Relaxed structures: P4/mmm TiAl(110) on R-3m TlErS2(0001)

5 cells of TiAl(110) on 6 of TlErS2(0001), with [1-10] along [11-20]; the film is strained by +1.0% and −0.6% in the plane and −0.1% along its normal. The learned potential PET-MAD placed the film on the substrate, for up to three pairs of terminations. DFT then relaxed up to 6 Å on each side of the interface, with the rest of the substrate held and the rest of the film rigid, and the same atoms of each slab alone.

The interface (30 Al, 18 Er, 36 S, 30 Ti and 18 Tl atoms), relaxed in r2SCAN+rVV10:
132
Lattice="-1.9727 3.4168 0 -17.7542 -10.2504 0 0 0 48" pbc="T T F"
Tl -15.874 -6.885 6.887
Tl -9.956 -3.468 6.887
Tl -4.038 -0.051 6.887
S -13.846 -7.99 8.749
S -7.927 -4.573 8.749
S -2.01 -1.156 8.749
S -17.73 -7.952 8.815
S -11.812 -4.535 8.815
S -5.894 -1.118 8.815
Er -15.798 -9.117 10.332
Er -13.796 -5.684 10.255
Er -9.88 -5.7 10.332
Er -7.878 -2.268 10.255
Er -3.962 -2.283 10.332
Er -1.96 1.149 10.255
S -15.751 -6.81 11.822
S -11.869 -6.847 11.801
S -9.834 -3.393 11.822
S -5.951 -3.43 11.801
S -3.915 0.023 11.822
S -0.033 -0.014 11.801
Tl -17.754 -7.973 14.053
Tl -13.809 -7.973 14.053
Tl -11.836 -4.556 14.053
Tl -7.891 -4.556 14.053
Tl -5.918 -1.139 14.053
Tl -1.973 -1.139 14.053
S -15.781 -9.111 16.309
S -13.809 -5.695 16.309
S -9.863 -5.695 16.309
S -7.891 -2.278 16.309
S -3.945 -2.278 16.309
S -1.973 1.139 16.309
Er -15.781 -6.834 17.788
Er -11.836 -6.834 17.788
Er -9.863 -3.417 17.788
Er -5.918 -3.417 17.788
Er -3.945 0 17.788
Er 0 0 17.788
S -17.754 -7.973 19.266
S -13.809 -7.973 19.266
S -11.836 -4.556 19.266
S -7.891 -4.556 19.266
S -5.918 -1.139 19.266
S -1.973 -1.139 19.266
Tl -15.781 -9.111 21.523
Tl -13.809 -5.695 21.523
Tl -9.863 -5.695 21.523
Tl -7.891 -2.278 21.523
Tl -3.945 -2.278 21.523
Tl -1.973 1.139 21.523
S -19.712 -6.832 23.687
S -15.751 -6.827 23.757
S -9.921 -3.462 23.807
S -7.849 0.007 23.848
S -3.999 -0.045 23.752
S -13.787 -3.418 23.89
Er -17.753 -7.981 25.174
Er -9.866 -1.153 25.232
Er -3.923 2.279 25.17
Er -15.783 -4.569 25.295
Er -5.907 -1.143 25.339
Er -11.872 -4.591 25.393
S -1.955 1.135 26.582
S -17.789 -5.73 26.66
S -7.913 -2.303 26.728
S -11.784 -2.267 26.806
S -5.822 1.173 26.809
S -13.912 -5.768 26.866
Tl -15.9 -6.935 28.606
Tl -9.648 -3.303 28.595
Tl -3.764 0.455 28.606
Ti -16.945 -7.611 31.241
Al -2.018 3.281 31.237
Ti -13.438 -5.589 31.282
Al -16.186 -4.894 31.306
Ti -9.903 -3.545 31.35
Al -12.64 -2.85 31.289
Ti -6.373 -1.508 31.306
Al -9.143 -0.828 31.297
Ti -2.857 0.523 31.284
Al -5.597 1.23 31.316
Al -15.22 -6.62 33.201
Ti -17.986 -5.94 33.228
Al -11.683 -4.578 33.215
Al -8.133 -2.527 33.222
Al -4.592 -0.48 33.217
Al -1.022 1.575 33.159
Ti -14.431 -3.886 33.257
Ti -10.893 -1.844 33.297
Ti -7.357 0.201 33.265
Ti -3.79 2.257 33.251
Ti -17.009 -7.656 35.214
Ti -13.456 -5.604 35.228
Al -16.22 -4.922 35.205
Ti -9.908 -3.555 35.239
Al -12.672 -2.873 35.224
Ti -6.357 -1.504 35.231
Al -9.116 -0.82 35.226
Ti -2.798 0.55 35.219
Al -5.565 1.23 35.212
Al -2.01 3.282 35.198
Al -15.234 -6.63 37.195
Ti -17.993 -5.946 37.192
Al -11.683 -4.58 37.195
Ti -14.442 -3.896 37.192
Al -8.132 -2.53 37.195
Ti -10.892 -1.845 37.192
Al -4.581 -0.479 37.195
Ti -7.341 0.205 37.192
Al -1.03 1.571 37.195
Ti -3.79 2.255 37.192
Ti -17.01 -7.655 39.158
Ti -13.459 -5.605 39.158
Al -16.221 -4.921 39.191
Ti -9.908 -3.555 39.158
Al -12.67 -2.871 39.191
Ti -6.357 -1.505 39.158
Al -9.119 -0.821 39.191
Ti -2.806 0.545 39.158
Al -5.568 1.229 39.191
Al -2.017 3.279 39.191
Al -15.237 -6.628 41.122
Ti -17.997 -5.947 41.124
Al -11.686 -4.578 41.122
Ti -14.446 -3.897 41.124
Al -8.135 -2.528 41.122
Ti -10.896 -1.847 41.124
Al -4.584 -0.478 41.122
Ti -7.345 0.203 41.124
Al -1.033 1.572 41.122
Ti -3.794 2.253 41.124

The strained slab of P4/mmm TiAl(110) alone (30 Al and 30 Ti atoms), relaxed in r2SCAN+rVV10:
60
Lattice="-1.9727 3.4168 0 -17.7542 -10.2504 0 0 0 23.04" pbc="T T F"
Ti -17.008 -7.677 6.605
Ti -13.457 -5.628 6.605
Al -16.219 -4.944 6.58
Ti -9.906 -3.578 6.606
Al -12.668 -2.894 6.581
Ti -6.355 -1.527 6.605
Al -9.117 -0.844 6.581
Ti -2.804 0.523 6.605
Al -5.566 1.206 6.581
Al -2.015 3.256 6.581
Al -15.232 -6.653 8.506
Al -11.681 -4.603 8.506
Al -8.13 -2.553 8.506
Al -4.579 -0.503 8.506
Al -1.028 1.547 8.506
Ti -17.993 -5.97 8.565
Ti -14.443 -3.92 8.565
Ti -10.891 -1.87 8.565
Ti -7.341 0.181 8.565
Ti -3.79 2.23 8.565
Ti -17.006 -7.679 10.531
Ti -13.456 -5.629 10.531
Al -16.217 -4.946 10.52
Ti -9.904 -3.579 10.531
Al -12.666 -2.896 10.52
Ti -6.354 -1.529 10.531
Al -9.115 -0.845 10.52
Ti -2.803 0.521 10.531
Al -5.565 1.205 10.52
Al -2.014 3.255 10.52
Al -15.231 -6.655 12.497
Ti -17.991 -5.971 12.495
Al -11.681 -4.605 12.497
Ti -14.44 -3.921 12.495
Al -8.13 -2.555 12.497
Ti -10.889 -1.871 12.495
Al -4.579 -0.505 12.497
Ti -7.338 0.179 12.495
Al -1.028 1.545 12.497
Ti -3.788 2.229 12.495
Ti -17.007 -7.681 14.461
Ti -13.457 -5.631 14.461
Al -16.218 -4.946 14.494
Ti -9.906 -3.58 14.461
Al -12.667 -2.896 14.494
Ti -6.355 -1.53 14.461
Al -9.117 -0.846 14.494
Ti -2.804 0.52 14.461
Al -5.566 1.204 14.494
Al -2.015 3.254 14.494
Al -15.234 -6.654 16.425
Ti -17.995 -5.972 16.427
Al -11.684 -4.604 16.425
Ti -14.444 -3.922 16.427
Al -8.133 -2.553 16.425
Ti -10.893 -1.872 16.427
Al -4.582 -0.503 16.425
Ti -7.343 0.178 16.427
Al -1.031 1.547 16.425
Ti -3.792 2.228 16.427
